Relaxed point defects in OLi2 (Fm-3m)

Each is one defect in a periodic cell, named by the atoms that it adds and removes. Nearby atoms may have rearranged, and its site needn't be the most stable one. Unless it was free, the lattice is the bulk crystal's, which may come from another functional.

One O vacancy (Li54O26, charge +2), relaxed in r2SCAN:
80
Lattice="-6.8591 0 6.8591 0 6.8591 6.8591 -6.8591 6.8591 0" pbc="T T T"
Li -3.43 3.427 1.153
Li -1.335 1.331 1.338
Li -5.526 5.522 1.338
O -0.004 2.276 2.275
O -4.582 6.855 2.275
Li -3.429 1.152 3.432
Li -5.707 3.427 3.431
Li -3.43 3.426 3.428
Li -1.154 3.428 3.432
Li -3.43 5.704 3.432
Li -7.991 5.726 3.498
Li -5.729 5.725 3.492
Li -7.992 7.987 3.491
Li -5.727 7.99 3.494
O -6.861 2.276 4.586
O -9.142 4.573 4.574
O -4.578 4.576 4.576
O -11.439 6.856 4.584
O -6.857 6.859 4.595
O -2.279 6.857 4.585
O -9.138 9.138 4.577
O -4.579 9.137 4.577
O -6.857 11.436 4.583
Li -5.526 1.331 5.525
Li -1.332 5.523 5.525
Li -3.43 3.427 5.71
Li -7.992 3.496 5.73
Li -5.726 3.494 5.724
Li -10.221 5.723 5.729
Li -7.988 5.728 5.73
Li -5.731 5.728 5.734
Li -3.496 5.723 5.725
Li -10.224 7.991 5.724
Li -7.988 7.983 5.734
Li -5.731 7.985 5.732
Li -3.496 7.99 5.73
Li -7.993 10.222 5.725
Li -5.726 10.22 5.73
O -4.586 2.271 6.858
O -6.857 4.59 6.861
O -9.128 6.859 6.859
O -4.593 6.857 6.86
O -6.861 9.125 6.858
O -2.271 9.129 6.858
O -9.132 11.442 6.858
O -4.587 11.445 6.858
Li -7.993 3.495 7.988
Li -5.724 3.493 7.995
Li -10.222 5.723 7.988
Li -7.989 5.729 7.987
Li -5.731 5.729 7.984
Li -3.495 5.723 7.992
Li -10.224 7.991 7.995
Li -7.987 7.984 7.984
Li -5.733 7.986 7.988
Li -3.495 7.99 7.988
Li -7.992 10.221 7.993
Li -5.726 10.22 7.989
Li -10.29 10.287 8.008
Li -12.384 8.192 8.193
Li -8.193 12.383 8.191
O -9.141 4.575 9.142
O -4.578 4.579 9.142
O -6.859 6.856 9.122
O -2.279 6.856 9.133
O -9.138 9.139 9.14
O -4.578 9.137 9.141
O -6.86 11.44 9.133
Li -7.991 5.725 10.223
Li -5.729 5.727 10.227
Li -7.991 7.988 10.226
Li -5.729 7.989 10.223
Li -10.289 8.011 10.285
Li -12.565 10.285 10.284
Li -10.29 10.284 10.289
Li -8.011 10.286 10.286
Li -10.288 12.563 10.286
Li -8.193 8.19 12.379
Li -12.385 12.383 12.379
Li -10.289 10.286 12.565

One interstitial O atom (Li54O28, charge -1, atomic moments summing to 0.9 μB), loosely relaxed in r2SCAN:
82
Lattice="-6.8591 0 6.8591 0 6.8591 6.8591 -6.8591 6.8591 0" pbc="T T T"
O -4.574 4.574 0.232
Li -1.145 1.143 1.145
Li -3.434 3.429 1.172
Li -5.714 5.718 1.173
O -0.01 2.287 2.278
O -6.856 4.575 2.291
O -2.295 4.573 2.291
Li -3.425 1.134 3.431
Li -5.717 3.42 3.44
Li -3.437 3.425 3.432
Li -1.18 3.427 3.437
Li -7.968 5.721 3.437
Li -5.712 5.722 3.433
Li -3.432 5.727 3.441
Li -8.005 8.003 3.427
Li -5.724 8.015 3.432
O -4.556 0.093 4.574
O -8.921 4.588 4.575
O -4.574 4.573 4.576
O -0.227 4.558 4.575
O -6.846 6.885 4.576
O -9.162 9.122 4.575
O -4.592 9.055 4.576
Li -5.715 1.123 5.724
Li -7.979 3.434 5.719
Li -5.718 3.419 5.709
Li -3.437 3.425 5.719
Li -10.293 5.659 5.72
Li -7.969 5.721 5.714
Li -5.712 5.722 5.718
Li -3.431 5.727 5.71
Li -1.169 5.713 5.719
Li -10.285 7.993 5.719
Li -8.004 8.004 5.724
Li -5.723 8.014 5.719
Li -3.433 8.024 5.725
Li -8.04 10.286 5.713
Li -5.715 10.347 5.719
O -4.576 6.884 6.847
O -11.433 9.124 6.847
O -9.142 2.29 6.862
O -6.856 4.574 6.859
O -2.292 4.574 6.859
O -9.14 6.86 6.873
O -6.868 9.148 6.872
O -6.864 13.715 6.862
Li -8.004 3.439 7.999
Li -5.711 3.432 7.975
Li -10.297 5.715 8.035
Li -8.005 5.708 8.01
Li -5.715 5.718 7.978
Li -3.437 5.715 7.974
Li -12.577 8.003 7.999
Li -10.291 8.003 8.012
Li -8.004 8.004 8.005
Li -5.718 8.004 8.01
Li -3.431 8.003 7.999
Li -10.292 10.288 7.977
Li -8.003 10.299 8.011
Li -5.711 10.293 8.035
Li -8.004 12.569 7.999
O -4.573 4.574 8.918
O -6.866 6.857 9.146
O -2.281 6.859 9.138
O -9.143 9.151 9.147
O -11.435 6.883 9.164
O -4.573 9.124 9.162
Li -5.689 5.634 10.322
Li -8.029 5.713 10.29
Li -10.292 8.025 10.285
Li -8.005 8.003 10.297
Li -5.716 7.982 10.284
Li -12.573 10.348 10.288
Li -7.978 10.293 10.29
Li -10.318 10.373 10.323
Li -10.293 12.518 10.289
O -9.164 6.884 11.434
O -6.845 9.122 11.434
O -11.433 11.433 11.434
Li -10.319 10.373 12.546
Li -12.547 12.492 12.545
Li -8.004 8.002 12.572

O in place of one Li atom (Li53O28, charge +1, atomic moments summing to 1.7 μB), loosely relaxed in r2SCAN:
81
Lattice="-6.8591 0 6.8591 0 6.8591 6.8591 -6.8591 6.8591 0" pbc="T T T"
Li -3.429 3.43 1.141
Li -1.171 1.228 1.236
Li -5.626 5.685 1.24
O -4.568 2.289 2.288
O -6.845 4.591 2.293
O -9.126 6.871 2.294
O -0.073 2.376 2.376
O -4.482 6.786 2.376
Li -5.712 8.005 3.292
Li -3.431 1.142 3.432
Li -5.715 3.426 3.431
Li -3.447 3.411 3.408
Li -1.196 3.492 3.486
Li -7.986 5.73 3.457
Li -5.708 5.705 3.497
Li -3.368 5.664 3.486
Li -8.012 8.008 3.495
O -6.844 2.287 4.596
O -9.134 4.582 4.581
O -4.555 4.588 4.58
O -11.429 6.872 4.597
O -6.852 6.865 4.568
O -9.128 9.161 4.579
Li -1.237 5.62 5.615
Li -5.604 1.254 5.695
Li -7.983 3.455 5.731
Li -5.699 3.502 5.704
Li -3.365 3.494 5.665
Li -10.261 5.733 5.731
Li -7.999 5.717 5.714
Li -5.728 5.748 5.747
Li -3.466 5.75 5.746
Li -10.215 8.018 5.704
Li -7.969 7.988 5.747
Li -5.709 8.008 5.663
Li -3.451 8.02 5.74
Li -7.967 10.251 5.747
Li -5.697 10.264 5.74
O -4.466 2.39 6.777
O -0.101 6.765 6.814
O -9.122 2.29 6.871
O -11.428 4.596 6.869
O -6.852 4.57 6.863
O -9.148 6.864 6.862
O -4.574 6.865 6.861
O -6.854 9.144 6.861
O -9.124 11.452 6.86
O -12.983 7.587 7.572
Li -5.703 3.289 8.001
Li -8.009 3.498 8.004
Li -10.22 5.708 8.005
Li -7.971 5.746 7.987
Li -5.709 5.665 8.005
Li -3.453 5.738 8.019
Li -10.427 8.013 8.002
Li -8.051 8.006 8.003
Li -5.735 7.982 7.984
Li -3.446 8.005 8.004
Li -10.247 10.33 8.007
Li -7.979 10.264 8.019
Li -5.711 10.271 8.003
Li -8.072 12.504 8.074
O -6.855 6.863 9.142
O -9.15 9.154 9.15
O -9.134 4.583 9.158
O -11.421 11.425 9.153
Li -7.968 5.751 10.244
Li -5.697 5.739 10.265
Li -10.249 8.026 10.32
Li -7.979 8.02 10.265
Li -5.711 8.005 10.271
Li -12.549 10.324 10.319
Li -10.279 10.294 10.289
Li -8.001 10.303 10.302
Li -10.272 12.574 10.302
O -9.13 6.863 11.442
O -11.422 9.154 11.423
O -13.711 11.445 11.442
Li -8.065 8.071 12.508
Li -12.505 12.513 12.508
Li -10.27 10.305 12.568

O in place of one Li atom (Li53O28, charge -1), loosely relaxed in r2SCAN:
81
Lattice="-6.8591 0 6.8591 0 6.8591 6.8591 -6.8591 6.8591 0" pbc="T T T"
O -4.557 4.571 0.032
Li -3.413 3.444 1.148
Li -0.889 1.18 1.157
Li -5.534 5.708 1.343
O -4.554 2.292 2.299
O -6.836 4.581 2.301
O -9.114 6.864 2.304
O -0.073 2.412 2.388
O -4.423 6.778 2.436
Li -5.718 7.996 3.136
Li -3.415 1.146 3.446
Li -5.704 3.446 3.447
Li -3.42 3.428 3.425
Li -7.967 5.747 3.421
Li -7.991 8.056 3.441
Li -1.147 3.47 3.471
Li -5.652 5.746 3.515
Li -3.376 5.696 3.481
O -6.847 2.32 4.592
O -9.131 4.595 4.585
O -4.551 4.589 4.591
O -11.425 6.887 4.601
O -6.858 6.862 4.576
O -9.126 9.161 4.58
O -6.857 11.439 4.584
Li -1.281 5.569 5.563
Li -5.712 8.037 5.62
Li -7.971 3.458 5.75
Li -5.657 3.502 5.731
Li -3.382 3.476 5.7
Li -8.022 5.721 5.7
Li -3.467 5.749 5.744
Li -7.985 7.986 5.725
Li -3.451 8.028 5.729
Li -10.249 8.063 5.731
Li -7.97 10.242 5.742
Li -5.689 10.328 5.721
Li -10.321 5.746 5.751
Li -5.732 5.756 5.761
Li -5.636 1.268 5.858
O -0.445 6.738 6.576
O -4.45 2.437 6.78
O -9.127 2.332 6.856
O -6.854 4.59 6.859
O -9.148 6.859 6.854
O -4.56 6.867 6.868
O -6.854 9.143 6.862
O -9.14 11.425 6.856
O -13.007 7.189 7.374
Li -5.707 3.177 8.004
Li -7.993 3.465 8.048
Li -5.695 5.631 8.039
Li -7.969 5.736 7.984
Li -3.418 5.724 8.028
Li -10.609 7.988 7.984
Li -8.098 8.018 8.003
Li -5.711 7.978 7.996
Li -3.336 8.015 8.008
Li -10.264 10.306 7.982
Li -7.992 10.29 8.025
Li -5.708 10.284 8.003
Li -8.015 12.555 7.982
Li -10.212 5.742 8.06
O -9.12 4.582 9.162
O -6.85 6.865 9.153
O -9.137 9.177 9.17
O -11.402 11.441 9.18
Li -7.97 5.746 10.24
Li -5.687 5.722 10.343
Li -10.263 7.99 10.302
Li -7.989 8.024 10.268
Li -5.706 8.012 10.332
Li -12.591 10.306 10.303
Li -10.286 10.293 10.295
Li -7.997 10.315 10.308
Li -10.261 12.581 10.313
O -9.155 6.863 11.418
O -11.41 9.177 11.435
Li -8.098 8.075 12.476
Li -10.265 10.317 12.573
Li -12.626 12.652 12.671

Li in place of one O atom (Li55O26, charge +3), relaxed in r2SCAN:
81
Lattice="-6.8591 0 6.8591 0 6.8591 6.8591 -6.8591 6.8591 0" pbc="T T T"
Li -3.411 3.457 1.163
Li -5.5 5.524 1.336
Li -1.286 1.404 1.406
O -4.57 2.296 2.296
O -6.824 4.57 2.289
Li -5.688 3.43 3.432
Li -3.418 3.429 3.428
Li -1.125 3.43 3.431
Li -3.412 5.699 3.405
Li -3.41 1.16 3.457
Li -7.949 5.717 3.519
Li -5.7 5.724 3.487
Li -7.949 8.001 3.513
Li -5.7 7.994 3.489
O -6.826 2.289 4.57
O -9.114 4.579 4.578
O -4.568 4.562 4.564
O -11.409 6.859 4.579
O -6.841 6.86 4.597
O -9.113 9.139 4.579
O -2.261 6.86 4.702
Li -5.501 1.334 5.528
Li -1.28 5.455 5.458
Li -3.561 5.639 5.636
Li -3.561 8.081 5.641
Li -3.411 3.404 5.703
Li -7.949 3.517 5.72
Li -5.7 3.489 5.722
Li -10.204 5.734 5.735
Li -7.979 5.739 5.737
Li -5.737 5.728 5.729
Li -10.205 7.986 5.731
Li -7.98 7.98 5.742
Li -5.738 7.991 5.724
Li -7.949 10.202 5.714
Li -5.7 10.229 5.726
O -11.409 4.577 6.858
O -6.841 4.598 6.86
O -2.261 4.704 6.859
O -9.107 6.859 6.859
O -4.48 6.86 6.859
Li -2.445 6.857 6.859
O -2.264 9.023 6.858
O -11.412 9.138 6.86
O -6.839 9.122 6.859
Li -7.949 3.516 7.999
Li -5.7 3.489 7.997
Li -10.205 5.734 7.983
Li -7.98 5.739 7.982
Li -5.737 5.728 7.989
Li -10.205 7.986 7.987
Li -7.981 7.98 7.977
Li -5.739 7.991 7.994
Li -7.949 10.202 8.003
Li -5.699 10.23 7.992
Li -10.27 10.264 8.015
Li -3.561 5.64 8.082
Li -3.561 8.08 8.077
Li -12.363 8.192 8.189
Li -8.141 12.315 8.261
O -2.263 6.859 9.021
O -9.115 4.579 9.139
O -11.411 6.859 9.138
O -6.841 6.859 9.122
O -13.686 9.148 9.148
O -9.114 9.14 9.139
O -11.428 11.422 9.156
Li -7.95 5.716 10.201
Li -5.7 5.724 10.231
Li -7.95 8.001 10.205
Li -5.7 7.994 10.228
Li -10.269 8.018 10.261
Li -12.547 10.288 10.286
Li -10.277 10.288 10.29
Li -7.984 10.288 10.286
Li -10.271 12.558 10.314
O -11.429 9.156 11.422
O -13.681 11.428 11.428
Li -8.142 8.263 12.314
Li -12.358 12.384 12.382
Li -10.27 10.316 12.554

Li in place of one O atom (Li55O26, charge -1), relaxed in r2SCAN:
81
Lattice="-6.8591 0 6.8591 0 6.8591 6.8591 -6.8591 6.8591 0" pbc="T T T"
Li -3.397 3.469 1.123
Li -1.255 1.276 1.163
Li -5.607 5.61 1.157
O -4.556 2.313 2.267
O -6.927 4.584 2.369
O -9.149 6.805 2.36
Li -3.415 1.174 3.413
Li -5.696 3.455 3.411
Li -3.405 3.465 3.397
Li -1.127 3.463 3.393
Li -5.694 5.745 3.418
Li -3.408 5.741 3.395
Li -7.983 8.039 3.42
Li -5.706 8.024 3.407
Li -7.908 5.825 3.491
O -4.566 0.033 4.534
O -6.834 2.302 4.534
O -2.278 2.328 4.544
O -4.543 4.593 4.544
O -6.825 6.904 4.561
Li -5.742 1.127 5.704
Li -5.708 3.424 5.693
Li -7.982 3.468 5.718
Li -3.411 3.46 5.696
Li -10.257 5.746 5.717
Li -5.683 5.737 5.7
Li -7.964 5.764 5.708
Li -3.355 5.773 5.696
Li -1.083 5.77 5.7
Li -10.303 8.022 5.693
Li -7.989 8.045 5.701
Li -5.71 8.02 5.693
Li -3.41 8.011 5.711
Li -5.726 10.324 5.714
Li -7.95 10.372 5.691
O -4.569 2.299 6.824
O -9.18 2.424 6.835
O -11.289 4.548 6.833
O -6.839 4.607 6.836
O -9.123 6.894 6.836
O -4.607 6.898 6.821
O -6.829 9.112 6.819
O -9.187 11.414 6.921
Li -7.842 10.336 7.839
Li -7.846 12.744 7.763
Li -3.418 5.863 7.859
Li -3.419 8.039 7.937
Li -10.345 10.242 7.896
Li -5.684 10.309 7.93
Li -5.733 3.418 7.959
Li -7.992 3.49 7.972
Li -10.243 5.735 7.971
Li -5.693 5.737 7.964
Li -7.971 5.765 7.983
Li -12.605 7.986 7.971
Li -10.312 7.996 7.959
Li -5.715 8.014 7.969
Li -7.993 8.05 7.966
O -6.856 2.323 9.149
O -9.128 4.603 9.125
O -11.408 6.874 9.148
O -6.836 6.896 9.115
O -9.133 9.279 9.126
O -11.315 11.456 9.123
Li -9.09 11.477 9.091
Li -7.988 5.742 10.238
Li -10.278 8.012 10.248
Li -12.578 10.309 10.247
Li -5.724 5.755 10.258
Li -7.974 8.006 10.261
Li -5.702 8.027 10.267
Li -10.344 10.249 10.343
Li -7.912 10.241 10.344
Li -10.346 12.67 10.341
O -6.836 4.581 11.288
O -9.15 6.892 11.303
O -9.131 11.457 11.319
O -11.43 9.158 11.406
Li -8.102 8.094 12.525
Li -12.496 12.48 12.526
Li -10.271 10.314 12.562

Li in place of one O atom (Li55O26, charge -3, atomic moments summing to 0.9 μB), relaxed in r2SCAN:
81
Lattice="-6.8591 0 6.8591 0 6.8591 6.8591 -6.8591 6.8591 0" pbc="T T T"
Li -3.43 3.431 1.146
Li -1.27 1.227 1.23
Li -5.588 5.633 1.233
O -4.574 2.288 2.285
O -6.861 4.489 2.373
O -9.218 6.857 2.414
O -4.501 6.864 2.412
Li -3.427 1.141 3.432
Li -5.717 3.434 3.431
Li -3.43 3.431 3.424
Li -1.143 3.428 3.431
Li -7.988 5.733 3.433
Li -5.736 5.738 3.42
Li -3.433 5.72 3.431
Li -7.984 7.983 3.419
Li -5.731 7.988 3.431
O -6.857 2.374 4.487
O -0.001 4.489 4.486
O -2.289 2.291 4.571
O -9.145 4.574 4.574
O -4.572 4.571 4.571
O -6.859 6.86 4.603
O -4.574 9.146 4.573
Li -5.594 1.23 5.635
Li -1.27 5.632 5.633
Li -7.99 3.428 5.734
Li -5.736 3.426 5.733
Li -3.43 3.431 5.719
Li -8 5.722 5.715
Li -5.714 5.715 5.718
Li -10.317 5.75 5.749
Li -10.32 7.969 5.749
Li -8.004 8.006 5.717
Li -5.718 7.999 5.715
Li -7.983 10.295 5.732
Li -5.73 10.293 5.734
Li -3.398 5.752 5.751
Li -3.398 7.969 5.75
O -9.226 2.418 6.86
O -4.501 2.417 6.859
O -6.863 4.603 6.859
O -9.08 6.861 6.858
O -4.64 6.859 6.859
O -6.856 9.117 6.859
O -9.219 11.3 6.859
O -4.491 11.304 6.858
Li -6.86 13.71 6.858
Li -7.99 3.427 7.984
Li -5.735 3.426 7.985
Li -7.999 5.722 8.003
Li -5.714 5.715 8
Li -10.317 5.75 7.968
Li -3.397 5.753 7.966
Li -10.322 7.968 7.968
Li -8.005 8.006 8
Li -5.719 7.999 8.003
Li -3.399 7.97 7.968
Li -10.289 10.289 7.998
Li -7.983 10.296 7.985
Li -5.73 10.294 7.983
Li -12.455 8.089 8.084
Li -8.128 12.492 8.087
O -9.145 4.574 9.144
O -6.859 6.86 9.114
O -9.147 9.149 9.146
O -11.43 11.43 9.146
O -6.858 2.373 9.23
Li -7.987 5.733 10.286
Li -5.735 5.737 10.297
Li -10.286 8 10.286
Li -7.984 7.983 10.298
Li -5.732 7.987 10.288
Li -12.575 10.292 10.286
Li -10.289 10.29 10.294
Li -8.003 10.287 10.286
Li -10.292 12.579 10.286
O -9.218 6.857 11.302
O -4.5 6.863 11.306
Li -8.128 8.087 12.487
Li -12.448 12.492 12.483
Li -10.289 10.289 12.571

Li in place of one O atom (Li55O26, charge -2, atomic moments summing to 0.5 μB), relaxed in r2SCAN:
81
Lattice="-6.8591 0 6.8591 0 6.8591 6.8591 -6.8591 6.8591 0" pbc="T T T"
Li -3.43 3.431 1.144
Li -1.258 1.252 1.245
Li -5.601 5.61 1.246
O -4.57 2.288 2.283
O 0 2.37 2.369
O -6.861 4.491 2.371
O -9.221 6.86 2.379
O -4.497 6.861 2.379
Li -3.426 1.143 3.433
Li -5.716 3.434 3.433
Li -3.43 3.431 3.431
Li -1.143 3.427 3.433
Li -7.992 5.727 3.444
Li -5.738 5.738 3.425
Li -3.434 5.718 3.433
Li -7.982 7.982 3.425
Li -5.727 7.993 3.443
O -6.859 2.371 4.489
O -9.148 4.574 4.576
O -4.575 4.577 4.574
O -6.86 6.861 4.608
O -9.145 9.143 4.574
O -4.57 9.147 4.575
Li -5.609 1.243 5.606
Li -1.252 5.617 5.603
Li -7.986 3.44 5.733
Li -5.731 3.43 5.73
Li -3.43 3.43 5.721
Li -10.289 5.737 5.736
Li -8 5.721 5.718
Li -5.713 5.716 5.714
Li -3.42 5.736 5.735
Li -10.299 7.984 5.734
Li -8.005 8.006 5.714
Li -5.718 8.001 5.718
Li -3.429 7.982 5.737
Li -7.988 10.291 5.73
Li -5.733 10.282 5.732
O -9.223 2.383 6.86
O -4.501 2.374 6.859
O -6.853 4.61 6.859
O -9.106 6.866 6.859
O -4.613 6.854 6.859
Li -0.003 6.856 6.858
O -6.866 9.11 6.859
O -9.219 11.346 6.859
O -4.495 11.338 6.858
Li -7.986 3.44 7.985
Li -5.731 3.43 7.988
Li -10.289 5.737 7.981
Li -8 5.721 7.999
Li -5.713 5.715 8.003
Li -3.42 5.736 7.982
Li -10.299 7.984 7.983
Li -8.006 8.005 8.003
Li -5.718 8 8
Li -3.429 7.983 7.981
Li -10.289 10.29 7.996
Li -7.988 10.291 7.987
Li -5.733 10.282 7.985
Li -12.469 8.102 8.112
Li -8.11 12.476 8.115
O -9.149 4.574 9.142
O -4.574 4.577 9.144
O -6.859 6.86 9.109
O -9.144 9.143 9.144
Li -7.992 5.727 10.274
Li -5.737 5.738 10.292
Li -10.285 8.003 10.284
Li -7.981 7.982 10.292
Li -5.727 7.993 10.275
Li -12.575 10.293 10.284
Li -10.289 10.29 10.287
Li -8.003 10.286 10.285
Li -10.292 12.577 10.284
O -6.859 4.491 11.347
O -9.222 6.859 11.338
O -4.497 6.86 11.34
Li -8.116 8.112 12.472
Li -12.46 12.469 12.471
Li -10.289 10.289 12.574

Li in place of one O atom (Li55O26, charge -4, atomic moments summing to 0.3 μB), loosely relaxed in r2SCAN:
81
Lattice="-6.8591 0 6.8591 0 6.8591 6.8591 -6.8591 6.8591 0" pbc="T T T"
Li -6.859 6.859 0.016
Li -3.43 3.431 1.151
Li -1.22 1.231 1.273
Li -5.64 5.632 1.273
O -4.574 2.29 2.287
O -2.285 4.571 2.287
Li -3.423 1.145 3.429
Li -5.721 3.439 3.429
Li -3.43 3.431 3.423
Li -1.138 3.422 3.429
Li -3.437 5.715 3.429
Li -7.958 5.758 3.395
Li -5.772 5.768 3.372
Li -7.947 7.953 3.373
Li -5.761 7.962 3.394
O -6.85 2.407 4.486
O -11.293 6.867 4.494
O -2.427 6.852 4.494
O -6.868 11.314 4.485
O -2.292 2.293 4.578
O -4.569 4.57 4.578
O -6.859 6.86 4.655
Li -5.657 1.223 5.6
Li -1.204 5.639 5.601
Li -7.973 3.409 5.738
Li -5.748 3.412 5.741
Li -3.431 3.431 5.716
Li -10.297 5.737 5.732
Li -7.996 5.719 5.713
Li -5.72 5.717 5.714
Li -3.423 5.74 5.733
Li -10.297 7.98 5.733
Li -7.999 8.003 5.713
Li -5.723 8.002 5.712
Li -3.422 7.983 5.732
Li -7.97 10.309 5.741
Li -5.746 10.313 5.738
O -11.313 4.486 6.857
O -2.392 4.491 6.857
O -6.863 4.617 6.858
O -9.111 6.858 6.858
O -4.607 6.861 6.857
O -6.856 9.103 6.858
O -11.328 9.229 6.857
O -2.406 9.234 6.858
Li -7.973 3.408 7.981
Li -5.749 3.411 7.976
Li -10.294 5.737 7.984
Li -7.995 5.718 8.004
Li -5.719 5.717 8
Li -3.421 5.74 7.983
Li -10.297 7.98 7.983
Li -7.999 8.003 8.001
Li -5.722 8.002 8.003
Li -3.424 7.984 7.985
Li -10.289 10.289 7.999
Li -7.97 10.31 7.976
Li -5.747 10.312 7.98
Li -12.517 8.08 8.127
Li -8.061 12.5 8.128
O -4.569 4.569 9.137
O -6.858 6.86 9.067
O -9.15 9.15 9.139
O -6.85 2.415 9.232
O -11.282 6.867 9.222
O -2.435 6.853 9.222
O -6.868 11.305 9.233
Li -7.961 5.755 10.319
Li -5.766 5.762 10.336
Li -10.281 8.005 10.289
Li -7.952 7.957 10.338
Li -5.757 7.966 10.319
Li -12.58 10.298 10.289
Li -10.289 10.29 10.292
Li -7.998 10.281 10.289
Li -10.297 12.575 10.288
O -11.433 9.149 11.431
O -9.145 11.431 11.431
Li -12.502 12.489 12.45
Li -8.077 8.091 12.452
Li -10.289 10.289 12.565

One Li vacancy (Li127O64, charge -1), relaxed in r2SCAN:
191
Lattice="-9.1454 0 9.1454 0 9.1454 9.1454 -9.1454 9.1454 0" pbc="T T T"
Li -0.913 1.142 1.145
Li -3.421 3.426 1.138
Li -5.719 5.725 1.138
Li -8.002 8.231 1.144
O -4.564 2.288 2.289
O -6.858 4.582 2.289
O -2.301 4.587 2.291
O -4.559 6.845 2.292
O -9.152 6.871 2.294
O -11.42 9.138 2.294
O -0.074 2.36 2.361
O -6.785 9.072 2.361
Li -8.002 10.289 3.201
Li -3.42 1.138 3.427
Li -5.716 3.429 3.43
Li -3.433 3.431 3.431
Li -1.163 3.449 3.45
Li -8.008 5.725 3.427
Li -5.715 5.713 3.431
Li -3.43 5.716 3.428
Li -10.275 8.016 3.417
Li -7.977 8.002 3.431
Li -10.29 10.314 3.432
Li -5.696 7.983 3.45
O -6.858 2.288 4.582
O -2.301 2.291 4.588
O -9.15 4.575 4.575
O -4.573 4.573 4.573
O -0.005 4.587 4.587
O -6.855 6.845 4.588
O -11.434 6.857 4.576
O -2.287 6.859 4.574
O -13.716 9.142 4.575
O -9.153 9.139 4.562
O -4.559 9.141 4.587
Li -8.002 10.289 5.629
Li -5.719 1.138 5.725
Li -8.008 3.426 5.725
Li -5.715 3.431 5.713
Li -3.43 3.428 5.716
Li -10.292 5.716 5.717
Li -7.997 5.716 5.716
Li -5.718 5.716 5.716
Li -3.43 5.716 5.716
Li -1.142 5.716 5.716
Li -12.575 7.999 5.717
Li -10.288 8.004 5.704
Li -8.008 8.005 5.707
Li -5.715 8.002 5.72
Li -3.43 8.004 5.716
Li -12.575 10.294 5.717
Li -10.286 10.283 5.707
Li -5.719 10.294 5.707
Li -10.29 12.576 5.72
Li -7.997 12.572 5.707
O -4.559 2.291 6.846
O -6.855 4.587 6.846
O -0.005 6.845 6.845
O -2.301 9.141 6.845
O -9.153 2.293 6.872
O -11.435 4.576 6.857
O -2.287 4.573 6.859
O -9.15 6.857 6.858
O -4.573 6.859 6.859
O -15.998 9.138 6.872
O -11.434 9.142 6.858
O -6.857 9.144 6.851
O -9.147 11.434 6.851
Li -10.275 3.416 8.017
Li -7.977 3.431 8.001
Li -5.696 3.449 7.984
Li -12.575 5.716 8
Li -10.288 5.704 8.004
Li -8.008 5.706 8.006
Li -5.715 5.72 8.002
Li -3.43 5.716 8.004
Li -14.875 8.016 8.017
Li -12.588 8.004 8.004
Li -10.295 7.996 7.997
Li -8.003 7.998 7.998
Li -5.716 8.003 8.003
Li -3.433 8.002 8.002
Li -1.163 7.982 7.983
Li -14.86 10.314 8.001
Li -12.585 10.283 8.006
Li -10.294 10.289 7.998
Li -8.002 10.288 7.977
Li -5.711 10.289 7.998
Li -3.42 10.294 8.006
Li -12.572 12.576 8.002
Li -10.288 12.574 8.003
Li -8.002 12.58 7.998
Li -5.71 12.58 7.997
Li -10.29 14.858 8.002
Li -7.997 14.871 8.006
Li -8.002 1.143 8.235
O -11.42 2.293 9.139
O -6.786 2.361 9.072
O -13.717 4.575 9.142
O -9.152 4.561 9.139
O -4.559 4.587 9.141
O -2.301 6.845 9.141
O -15.998 6.871 9.139
O -11.434 6.857 9.142
O -6.857 6.851 9.144
O -13.731 9.139 9.139
O -9.15 9.141 9.142
O -4.564 9.144 9.144
O -0.074 9.072 9.073
O -11.441 11.434 9.144
O -6.855 11.436 9.142
O -9.147 13.727 9.144
Li -8.003 3.199 10.289
Li -10.291 3.431 10.315
Li -8.002 5.629 10.289
Li -12.575 5.716 10.295
Li -10.286 5.706 10.284
Li -5.719 5.707 10.295
Li -14.86 8.002 10.315
Li -12.584 8.005 10.284
Li -10.293 7.998 10.289
Li -8.002 7.976 10.289
Li -5.711 7.998 10.29
Li -3.42 8.005 10.295
Li -15.092 10.289 10.289
Li -12.663 10.289 10.289
Li -10.315 10.288 10.289
Li -8.002 10.289 10.29
Li -5.69 10.288 10.289
Li -3.342 10.289 10.289
Li -14.86 12.577 10.264
Li -12.584 12.572 10.294
Li -10.293 12.58 10.289
Li -8.002 12.601 10.289
Li -5.712 12.58 10.289
Li -12.575 14.862 10.284
Li -10.286 14.87 10.295
Li -8.003 14.949 10.289
Li -10.29 17.146 10.264
O -9.147 6.851 11.434
O -11.441 9.144 11.434
O -6.855 9.141 11.437
O -13.73 11.439 11.439
O -9.15 11.436 11.437
O -15.998 13.707 11.439
O -11.434 13.72 11.436
O -13.716 16.003 11.436
Li -10.29 5.72 12.576
Li -7.997 5.707 12.573
Li -12.572 8.002 12.576
Li -10.288 8.003 12.575
Li -8.002 7.998 12.58
Li -5.71 7.997 12.581
Li -14.86 10.264 12.576
Li -12.584 10.294 12.573
Li -10.293 10.289 12.58
Li -8.002 10.289 12.602
Li -5.711 10.289 12.58
Li -17.173 12.577 12.576
Li -14.875 12.561 12.562
Li -12.588 12.574 12.574
Li -10.295 12.581 12.582
Li -8.003 12.58 12.58
Li -14.863 14.849 12.574
Li -12.575 14.861 12.579
Li -10.288 14.874 12.574
Li -12.562 17.149 12.574
O -9.147 9.144 13.728
O -15.998 11.439 13.707
O -11.434 11.436 13.721
O -13.716 13.721 13.721
O -16.001 16.003 13.721
Li -14.863 12.574 14.849
Li -10.29 8.002 14.858
Li -7.997 8.005 14.871
Li -12.575 10.284 14.862
Li -10.286 10.294 14.871
Li -12.575 12.578 14.862
Li -10.288 12.574 14.875
Li -17.153 14.862 14.862
Li -14.858 14.861 14.862
Li -12.575 14.862 14.862
Li -14.863 17.149 14.875
Li -8.002 10.289 14.951
O -13.717 11.436 16.003
O -16.001 13.72 16.003
O -13.716 16.002 16.003
Li -10.29 10.264 17.147
Li -12.563 12.574 17.149
Li -14.863 14.874 17.149
Li -17.173 17.147 17.146
